Relaxed surfaces of ThAu2Al2 (I4/mmm)

Miller indices refer to the conventional cell with roughly a = 4.4 Å, c = 10.6 Å. A slab's termination, or an adsorbate's site, needn't be the most stable one. Unless it was free, the lattice is the bulk crystal's, which may come from another functional.

A (103) slab (12 Al, 12 Au and 6 Th atoms), relaxed in r2SCAN:
30
Lattice="4.429 0 0 -2.2145 8.4303 0 0 0 30.616" pbc="T T F"
Au 2.215 1.696 8.187
Al 0 7.458 8.269
Al 0 2.742 8.481
Th 2.215 5.087 8.748
Au 0 0.047 9.009
Au 0 6.488 10.718
Al 0 3.91 10.823
Th 2.215 1.461 11.265
Al 2.215 7.438 11.463
Au 2.215 4.798 11.927
Au 0 3.069 13.245
Al 0 0.495 13.553
Th 0 6.388 13.964
Al 2.215 3.852 14.317
Au 2.215 1.284 14.639
Au 2.215 8.005 15.977
Al 2.215 5.437 16.299
Th 0 2.901 16.651
Al 2.215 0.363 17.063
Au 0 6.22 17.371
Au 2.215 4.491 18.689
Al 2.215 1.851 19.153
Th 2.215 7.828 19.351
Al 0 5.379 19.793
Au 0 2.801 19.898
Au 2.215 0.811 21.606
Th 2.215 4.202 21.868
Al 0 6.547 22.135
Al 0 1.831 22.347
Au 2.215 7.593 22.429

A (112) slab (12 Al, 12 Au and 6 Th atoms), relaxed in r2SCAN:
30
Lattice="6.0615 0 0 0 6.2636 0 0 0 30.3399" pbc="T T F"
Al 3.435 0 7.911
Au 1.669 1.692 8.448
Au 1.669 4.571 8.448
Th 4.621 3.132 8.63
Al 5.814 0 8.876
Al 1.799 3.132 10.554
Au 5.933 1.494 11.059
Au 5.933 4.77 11.059
Th 2.886 0 11.216
Al 4.019 3.132 11.808
Al 0.102 0 13.157
Th 1.221 3.132 13.821
Au 4.241 1.572 13.859
Au 4.241 4.692 13.859
Al 2.28 0 14.464
Al 4.577 3.132 15.876
Th 5.637 0 16.519
Au 2.616 1.56 16.481
Au 2.616 4.703 16.481
Al 0.694 3.132 17.183
Al 2.839 0 18.532
Th 3.972 3.132 19.124
Au 0.924 1.638 19.281
Au 0.924 4.626 19.281
Al 5.059 0 19.786
Al 1.044 3.132 21.464
Th 2.237 0 21.71
Au 5.188 1.439 21.892
Au 5.188 4.824 21.892
Al 3.422 3.132 22.429

A (321) slab (18 Al, 18 Au and 9 Th atoms), relaxed in r2SCAN:
45
Lattice="6.0615 0 0 -2.0291 13.7679 0 0 0 26.3003" pbc="T T F"
Au 3.82 2.517 8.013
Au 1.907 10.831 8.051
Th 2.909 5.343 8.492
Au 0.927 13.578 8.614
Al 1.46 2.15 9.01
Au -0.106 4.231 9
Al 0.051 6.757 8.966
Al 2.108 8.443 9.003
Th -0.473 10.368 9.733
Al 2.815 12.349 9.891
Al -1.018 13.574 10.204
Au 4.187 7.617 10.304
Th 4.541 1.889 10.786
Al 1.65 4.046 11.054
Au 2.528 10.026 11.063
Al 4.091 5.145 11.294
Au 0.95 12.631 11.669
Au 1.521 1.63 11.976
Th 1.212 7.178 12.107
Al 4.447 9.083 12.483
Al 0.634 10.319 12.781
Au -0.151 4.235 12.888
Th 4.032 12.343 13.15
Au 4.184 6.683 13.412
Al 3.398 0.6 13.519
Al 5.647 1.836 13.817
Th 2.821 3.74 14.193
Au 2.512 9.288 14.324
Au 1.053 12.055 14.631
Al -0.059 5.773 15.007
Au 1.504 0.892 15.238
Al 2.383 6.873 15.246
Th -0.509 9.03 15.514
Au -0.155 3.302 15.996
Al 3.021 11.112 16.096
Al -0.811 12.337 16.409
Th 4.506 0.551 16.568
Al 1.925 2.476 17.298
Al 3.982 4.161 17.334
Au 4.139 6.687 17.3
Al 2.573 8.769 17.291
Au 1.076 11.109 17.686
Th 1.124 5.576 17.808
Au 2.125 0.088 18.249
Au 0.212 8.401 18.287

A (100) slab (12 Al, 12 Au and 6 Th atoms), relaxed in r2SCAN:
30
Lattice="4.429 0 0 0 10.3795 0 0 0 26.6926" pbc="T T F"
Al 0 3.785 7.674
Al 0 6.594 7.674
Au 2.215 2.474 7.836
Au 2.215 7.906 7.836
Th 0 0 8.027
Th 2.215 5.19 9.923
Au 0 2.638 10.009
Au 0 7.741 10.009
Al 2.215 1.273 10.078
Al 2.215 9.107 10.078
Al 0 3.921 12.212
Al 0 6.459 12.212
Th 0 0 12.261
Au 2.215 2.613 12.266
Au 2.215 7.766 12.266
Au 0 2.577 14.426
Th 2.215 5.19 14.431
Au 0 7.803 14.426
Al 2.215 1.269 14.481
Al 2.215 9.11 14.481
Al 0 3.917 16.614
Al 0 6.463 16.614
Au 2.215 2.552 16.684
Au 2.215 7.828 16.684
Th 0 0 16.77
Th 2.215 5.19 18.665
Au 0 2.716 18.857
Au 0 7.664 18.857
Al 2.215 1.405 19.019
Al 2.215 8.975 19.019

A (323) slab (18 Al, 18 Au and 9 Th atoms), relaxed in r2SCAN:
45
Lattice="8.7163 0 0 3.6616 10.0896 0 0 0 25.4596" pbc="T T F"
Al 9.991 7.202 8.049
Au 7.81 8.666 8.044
Al 1.496 2.856 8.337
Th 8.707 0.003 8.428
Au 5.683 0.996 8.49
Al 3.116 0.934 8.894
Au 7.759 2.99 9.001
Al 5.901 7.337 9.237
Th 4.586 4.025 9.349
Au 10.084 5.087 9.448
Au 3.381 7.266 9.513
Al 7.499 5.385 9.967
Al 6.852 1.294 10.728
Th 8.949 8.431 10.743
Au 5.784 9.439 10.789
Au 4.262 1.417 11.269
Al 12.001 9.337 11.411
Th 1.172 2.458 11.582
Al 2.701 5.714 11.565
Au 6.694 3.623 11.813
Au 8.854 5.656 12.227
Al 4.157 3.721 12.454
Th 5.626 6.707 12.73
Al 7.096 9.693 13.006
Au 11.115 7.758 13.233
Au 4.559 9.791 13.646
Th 6.419 0.866 13.878
Al 8.551 7.7 13.894
Al 7.968 4.077 14.048
Au 3.329 1.908 14.191
Al 0.739 2.031 14.732
Au 5.469 3.975 14.671
Th 2.304 4.983 14.717
Al 3.754 8.029 15.493
Au 7.872 6.149 15.947
Au 9.885 8.327 16.011
Th 6.667 9.39 16.11
Al 5.352 6.078 16.223
Au 8.549 0.334 16.459
Al 4.475 2.391 16.566
Au 1.908 2.329 16.969
Th 7.6 3.322 17.032
Al 6.095 0.468 17.123
Au 3.443 4.748 17.415
Al 9.978 6.213 17.41

A (215) slab (16 Al, 16 Au and 8 Th atoms), relaxed in r2SCAN:
40
Lattice="8.7163 0 0 -3.09 8.1502 0 0 0 26.3679" pbc="T T F"
Al 5.906 0.963 8.006
Au 3.555 0.231 8.154
Al 2.034 2.379 8.429
Au 4.534 3.031 8.49
Th 2.425 5.597 8.493
Al -0.67 6.359 9.147
Au 5.616 5.662 9.187
Al 4.334 7.875 9.649
Th -1.013 3.155 9.708
Au 1.173 0.398 9.872
Au 2.134 3.402 10.847
Al 4.597 4.023 10.851
Th 4.26 0.663 11.159
Al 0.719 5.555 11.187
Au 3.27 6.198 11.46
Au 7.464 0.81 11.997
Al 1.22 1.507 12.26
Th -2.254 6.367 12.438
Al 6.124 2.959 12.586
Au -0.12 3.7 12.822
Au 0.96 6.551 13.546
Al 3.432 7.292 13.782
Th 3.094 3.884 13.93
Al 2.71 0.594 14.108
Au 5.182 1.291 14.371
Au 6.286 4.053 14.908
Th -0.33 1.438 15.209
Al 0.12 4.697 15.181
Al 4.959 6.228 15.517
Au -1.294 6.849 15.521
Au 2.757 1.703 16.496
Al 5.222 2.377 16.719
Th 1.853 7.096 16.66
Al 1.51 3.892 17.221
Au 3.94 4.589 17.181
Th -1.586 4.655 17.875
Au 5.021 7.221 17.878
Al -1.195 7.872 17.939
Au 0.374 1.87 18.214
Al 6.74 1.138 18.362

A (312) slab (16 Al, 16 Au and 8 Th atoms), relaxed in r2SCAN:
40
Lattice="6.0615 0 0 -0.4109 12.4206 0 0 0 25.7475" pbc="T T F"
Al 3.484 1.808 8.033
Au 0.097 5.567 8.252
Al 5.722 3.079 8.437
Th 1.264 8.48 8.411
Au 2.749 11.751 8.388
Al 4.512 10.064 8.992
Au 4.153 7.558 9.134
Au 1.402 1.532 9.412
Th 2.817 4.667 9.556
Al 0.595 11.362 9.713
Al 0.056 6.46 10.597
Th 4.515 0.722 10.936
Au 5.83 3.881 10.926
Au 2.649 10.058 10.874
Al 2.391 7.491 11.119
Al 1.68 2.433 11.847
Au 1.024 12.299 12.096
Th 5.632 9.295 12.182
Au 4.229 6.134 12.274
Al 3.851 3.578 12.524
Al 3.007 11.051 13.224
Au 2.629 8.495 13.474
Th 1.225 5.334 13.566
Au 5.834 2.33 13.652
Al 5.178 12.196 13.901
Al 4.467 7.138 14.629
Th 2.754 1.486 14.812
Au 1.028 10.748 14.821
Au 4.209 4.571 14.874
Al 0.74 8.169 15.15
Al 0.201 3.267 16.035
Th 4.041 9.962 16.192
Au 5.866 0.677 16.336
Au 2.705 7.071 16.614
Al 2.346 4.565 16.755
Th 5.593 6.149 17.337
Al 1.136 11.55 17.31
Au 4.109 2.878 17.36
Au 0.699 9.062 17.496
Al 3.785 0.401 17.714

A (301) slab (28 Al, 28 Au and 14 Th atoms), relaxed in r2SCAN with the first 28 atoms held:
70
Lattice="4.429 0 0 0 31.452 0 0 0 25.8514" pbc="T T F"
Au 0 7.395 11.099
Au 2.215 23.121 11.099
Al 2.215 8.706 11.285
Al 0 24.432 11.285
Al 2.215 11.222 11.643
Al 0 26.948 11.643
Au 0 12.533 11.829
Au 2.215 28.259 11.829
Th 2.215 15.102 12.195
Th 0 30.828 12.195
Au 2.215 1.945 12.56
Au 0 17.671 12.56
Al 0 3.256 12.747
Al 2.215 18.982 12.747
Al 0 5.772 13.105
Al 2.215 21.498 13.105
Au 2.215 7.083 13.291
Au 0 22.809 13.291
Th 0 9.652 13.657
Th 2.215 25.378 13.657
Au 2.215 12.221 14.022
Au 0 27.947 14.022
Al 0 13.533 14.208
Al 2.215 29.259 14.208
Al 2.215 0.322 14.566
Al 0 16.048 14.566
Au 0 1.633 14.753
Au 2.215 17.359 14.753
Th 0 0.127 8.172
Au 2.215 2.461 8.246
Al 0 3.792 8.258
Al 2.215 19.842 8.487
Al 0 6.546 8.639
Au 0 18.657 8.565
Al 2.215 22.557 8.599
Au 0 23.85 8.792
Au 2.215 7.806 8.917
Th 0 10.227 9.432
Th 2.215 26.062 9.421
Au 2.215 12.615 9.523
Au 0 28.476 9.506
Al 0 13.892 9.635
Al 2.215 29.758 9.626
Al 0 16.57 10.157
Al 2.215 0.852 10.259
Au 0 2.297 10.394
Au 2.215 17.92 10.367
Th 2.215 4.837 10.676
Th 0 20.678 10.8
Th 0 19.802 15.051
Th 2.215 4.192 15.176
Au 0 6.732 15.457
Au 2.215 22.561 15.484
Al 2.215 8.177 15.592
Al 0 23.911 15.695
Al 2.215 10.722 16.225
Al 0 26.588 16.216
Au 0 12.004 16.346
Au 2.215 27.865 16.328
Th 2.215 14.418 16.43
Th 0 30.254 16.419
Au 2.215 1.223 16.934
Au 0 16.63 17.059
Al 0 2.483 17.212
Al 2.215 17.924 17.253
Au 0 21.823 17.286
Al 2.215 20.639 17.364
Al 0 5.237 17.593
Au 2.215 6.568 17.605
Th 0 8.902 17.68

A (301) slab (14 Al, 14 Au and 7 Th atoms), relaxed in r2SCAN with the first 13 atoms held:
35
Lattice="4.429 0 0 -2.2145 15.726 0 0 0 25.486" pbc="T T F"
Au 0 7.395 11.099
Al 2.215 8.706 11.285
Al 2.215 11.222 11.643
Au 0 12.533 11.829
Th 2.215 15.102 12.195
Au 2.215 1.945 12.56
Al 0 3.256 12.747
Al 0 5.772 13.105
Au 2.215 7.083 13.291
Th 0 9.652 13.657
Au 2.215 12.221 14.022
Al 0 13.533 14.208
Al 2.215 0.322 14.566
Th 0 0.126 8.167
Au 2.215 2.458 8.235
Al 0 3.802 8.256
Al 0 6.55 8.634
Au 2.215 7.812 8.908
Th 0 10.278 9.479
Au 2.215 12.726 9.5
Al 0 14.015 9.612
Al 2.215 0.843 10.252
Au 0 2.301 10.391
Th 2.215 4.835 10.695
Au 0 1.599 14.67
Th 2.215 4.059 15.076
Au 0 6.825 15.478
Al 2.215 8.163 15.675
Al 2.215 10.817 16.201
Au 0 12.08 16.29
Th 2.215 14.461 16.459
Au 2.215 0.927 17.047
Al 0 2.201 17.183
Al 0 4.922 17.344
Au 2.215 6.096 17.286

A (323) slab (36 Al, 36 Au and 18 Th atoms), relaxed in r2SCAN:
90
Lattice="10.7335 0 0 4.7865 16.387 0 0 0 26.0384" pbc="T T F"
Au 8.135 11.715 8.103
Al 8.029 16.021 8.084
Th 4.798 16.378 8.118
Al 10.999 7.675 8.198
Au 10.557 3.103 8.254
Au 2.551 1.958 8.736
Al 6.907 13.829 8.731
Al 9.8 5.461 8.754
Au 10.381 10.014 8.799
Al 13.534 13.515 9.125
Th 10.251 13.675 9.145
Th 2.399 5.305 9.151
Au 5.265 0.526 9.28
Al 5.784 5.307 9.258
Au 12.975 8.767 9.291
Au 12.755 15.908 9.363
Au 4.755 7.555 9.483
Al 4.675 3.026 9.818
Al 12.401 11.276 9.788
Th 8.013 2.604 10.162
Al 8.27 10.313 10.207
Th 4.909 10.779 10.25
Au 4.942 14 10.324
Al 11.342 2.129 10.427
Au 7.927 5.83 10.385
Al 6.855 8.189 10.847
Al 9.946 0.036 11.049
Au 10.671 4.577 11.106
Au 7.655 12.775 11.055
Th 10.488 7.898 11.407
Al 11.019 15.841 11.412
Th 7.509 16.088 11.378
Au 2.673 3.155 11.533
Al 3.195 7.679 11.474
Au 10.326 11.373 11.472
Au 13.033 10.063 12.031
Au 5.326 1.82 12.06
Al 1.985 5.564 12.344
Al 9.701 13.784 12.301
Th 13.032 13.392 12.439
Th 5.252 5.231 12.598
Al 5.646 12.993 12.634
Al 8.644 4.855 12.658
Au 8.135 0.407 12.836
Au 5.209 8.522 12.914
Au 7.802 7.259 13.125
Au 4.875 15.373 13.202
Al 7.365 2.787 13.404
Th 7.758 10.549 13.44
Al 4.366 10.925 13.381
Th 10.712 2.388 13.599
Al 3.31 1.997 13.738
Al 11.026 10.217 13.695
Au 10.711 5.717 14.008
Au 7.684 13.96 13.979
Au 10.338 12.626 14.505
Au 2.685 4.407 14.566
Th 2.523 7.883 14.632
Al 9.816 8.102 14.565
Al 6.778 16.327 14.626
Th 10.288 16.079 14.66
Au 13.073 11.203 14.933
Au 5.356 3.005 14.983
Al 13.798 15.745 14.989
Al 6.156 7.592 15.191
Al 12.402 13.651 15.611
Au 8.069 1.781 15.714
Au 5.083 9.95 15.653
Th 8.102 5.001 15.788
Al 4.741 5.467 15.831
Th 4.997 13.177 15.876
Al 8.336 12.754 16.22
Al 11.343 4.505 16.251
Au 8.255 8.225 16.555
Au 10.769 7.013 16.748
Au 5.042 16.26 16.675
Al 7.227 10.473 16.78
Au 7.746 15.255 16.759
Th 2.759 2.105 16.893
Al 10.21 2.266 16.914
Th 10.612 10.475 16.887
Au 2.63 5.766 17.239
Al 6.104 1.951 17.308
Al 3.21 10.319 17.284
Au 10.46 13.822 17.302
Al 12.745 8.106 17.84
Au 13.187 12.677 17.784
Au 4.876 4.066 17.935
Th 12.999 15.789 17.921
Al 9.768 16.146 17.955

A (102) slab (28 Al, 28 Au and 14 Th atoms), relaxed in r2SCAN:
70
Lattice="4.429 0 0 0 27.291 0 0 0 27.4114" pbc="T T F"
Au 2.215 2.224 8.161
Th 2.215 5.641 8.202
Au 2.215 15.426 8.285
Al 0 3.331 8.363
Al 2.215 12.779 8.576
Al 0 16.459 8.772
Al 2.215 26.866 8.794
Au 0 0.729 9.22
Au 0 7.504 9.241
Au 0 13.871 9.325
Th 0 10.688 9.624
Th 0 24.597 9.759
Au 0 21.159 9.888
Al 2.215 22.239 10.032
Al 2.215 8.367 10.195
Al 0 18.592 10.339
Al 0 5.027 10.363
Au 2.215 19.679 11.099
Th 2.215 2.615 11.176
Au 2.215 12.807 11.22
Th 2.215 16.21 11.229
Au 2.215 6.021 11.331
Au 2.215 26.363 11.382
Al 0 0.2 11.808
Al 2.215 10.267 11.938
Al 0 13.792 11.959
Al 2.215 23.876 12.053
Au 0 11.312 12.832
Au 0 4.52 12.867
Th 0 7.887 12.866
Au 0 18.153 12.877
Th 0 21.577 12.945
Au 0 25.036 12.937
Al 0 2.055 13.57
Al 0 15.669 13.738
Al 2.215 19.152 13.674
Al 2.215 5.476 13.842
Au 2.215 3.01 14.544
Au 2.215 9.785 14.475
Th 2.215 13.244 14.467
Au 2.215 16.668 14.534
Th 2.215 26.934 14.546
Au 2.215 23.509 14.579
Al 0 10.945 15.359
Al 2.215 21.029 15.452
Al 0 24.555 15.473
Al 2.215 7.33 15.604
Au 0 8.458 16.029
Au 0 1.509 16.08
Th 0 4.915 16.235
Th 0 18.611 16.182
Au 0 22.014 16.191
Au 0 15.142 16.312
Al 2.215 2.503 17.049
Al 2.215 16.229 17.072
Al 0 26.454 17.217
Al 0 12.582 17.38
Au 2.215 13.663 17.523
Th 2.215 10.224 17.652
Th 2.215 24.134 17.787
Au 2.215 20.95 18.086
Au 2.215 0.026 18.17
Au 2.215 6.801 18.192
Al 0 7.955 18.618
Al 2.215 18.362 18.639
Al 0 22.042 18.835
Al 2.215 4.199 19.048
Au 0 19.395 19.127
Th 0 1.889 19.209
Au 0 5.306 19.25

A (113) slab (36 Al, 36 Au and 18 Th atoms), relaxed in r2SCAN:
90
Lattice="12.5272 0 0 3.1318 14.0003 0 0 0 26.0683" pbc="T T F"
Al 3.013 5.136 8.09
Th 12.496 0.366 8.257
Al 9.573 5.295 8.282
Au 1.47 3.168 8.412
Au 11.03 3.218 8.452
Al 3.011 1.047 8.685
Al 9.483 1.094 8.679
Au 4.434 3.23 8.758
Au 8.129 3.347 8.797
Al 3.131 11.29 9.056
Th 6.261 6.066 9.214
Th 12.585 6.078 9.195
Al 9.399 10.728 9.213
Al 9.402 7.605 9.392
Au 7.426 9.203 9.381
Au 11.387 9.226 9.352
Au 4.614 9.243 9.481
Au 14.222 9.225 9.548
Al 3.192 7.115 9.661
Th 6.169 12.047 10.192
Th 12.629 12.076 10.167
Al 6.271 2.899 10.456
Al 12.532 3.048 10.53
Al 9.403 12.947 10.603
Au 4.61 0.928 10.702
Au 7.924 0.942 10.712
Au 1.544 1.014 10.901
Au 10.971 1.027 10.9
Al 3.132 12.878 11.116
Th 3.124 3.911 11.493
Al 6.175 8.842 11.535
Al 12.577 8.868 11.518
Th 9.417 3.901 11.557
Au 10.824 6.916 11.63
Au 7.948 6.93 11.658
Au 1.669 6.894 11.792
Au 4.615 6.828 11.862
Al 6.319 4.869 12.13
Al 12.512 4.937 12.234
Th 9.385 9.775 12.433
Th 3.131 9.824 12.46
Au 7.911 12.76 12.809
Au 10.866 12.762 12.814
Al 9.385 0.749 12.884
Al 3.151 0.766 12.871
Al 6.244 10.776 13.198
Al 12.538 10.794 13.185
Au 4.616 12.783 13.259
Au 14.188 12.781 13.254
Th 6.264 1.719 13.608
Th 12.538 1.768 13.635
Al 9.411 6.605 13.834
Al 3.076 6.674 13.938
Au 4.78 4.715 14.207
Au 7.727 4.649 14.276
Au 1.447 4.613 14.41
Au 11.099 4.627 14.439
Al 3.22 2.701 14.533
Al 9.346 2.675 14.55
Th 12.505 7.642 14.511
Th 6.272 7.632 14.575
Al 9.395 12.665 14.952
Au 7.851 10.529 15.168
Au 10.951 10.516 15.169
Au 4.786 10.615 15.366
Au 13.999 10.601 15.357
Al 9.39 8.495 15.539
Al 3.124 12.596 15.465
Al 3.125 8.644 15.613
Th 6.358 13.496 15.877
Th 12.425 13.467 15.902
Al 6.203 4.427 16.407
Au 7.701 2.318 16.521
Au 4.781 2.3 16.587
Au 1.97 2.34 16.688
Au 10.536 2.316 16.717
Al 12.52 3.938 16.676
Al 12.524 0.815 16.855
Th 3.134 5.476 16.855
Th 9.338 5.464 16.873
Al 6.265 0.253 17.012
Au 13.794 8.196 17.271
Au 4.962 8.313 17.311
Al 12.44 10.449 17.39
Al 6.385 10.496 17.384
Au 10.892 8.325 17.616
Au 7.925 8.375 17.656
Al 12.35 6.248 17.786
Th 9.427 11.177 17.811
Al 6.382 6.407 17.978
